Relaxed structures from a DFT study of gaseous SiH2(NMe2); name: (dimethylamido)dihydridosilicon

They can include metastable forms and fragments. An ion may have rearranged or come apart. Learned potentials proposed many of the starting structures.

The cation of SiH2(NMe2) (2 C, 8 H, 1 N and 1 Si atoms, charge +1, singlet), relaxed in ωB97X-D3(BJ):
12
pbc="F F F"
Si 1.5 -0.846 0.301
H 1.464 -2.309 0.375
H 2.719 -0.051 0.466
C 0.01 1.413 -0.076
N 0.097 -0.055 0.019
C -1.191 -0.747 -0.161
H -0.672 1.782 0.692
H 0.991 1.867 0.066
H -0.372 1.686 -1.061
H -1.063 -1.826 -0.079
H -1.89 -0.408 0.605
H -1.592 -0.506 -1.148

The anion of SiH2(NMe2) (2 C, 8 H, 1 N and 1 Si atoms, charge -1, singlet), relaxed in ωB97X-D3(BJ):
12
pbc="F F F"
Si -1.22 1.114 -0.984
H -0.182 2.022 -1.671
H -1.1 -0.002 -2.074
C -0.682 -0.498 1.204
N -0.081 0.411 0.262
C 1.19 -0.094 -0.19
H -1.644 -0.102 1.541
H -0.871 -1.507 0.776
H -0.037 -0.646 2.087
H 1.094 -1.047 -0.752
H 1.873 -0.282 0.658
H 1.661 0.63 -0.858
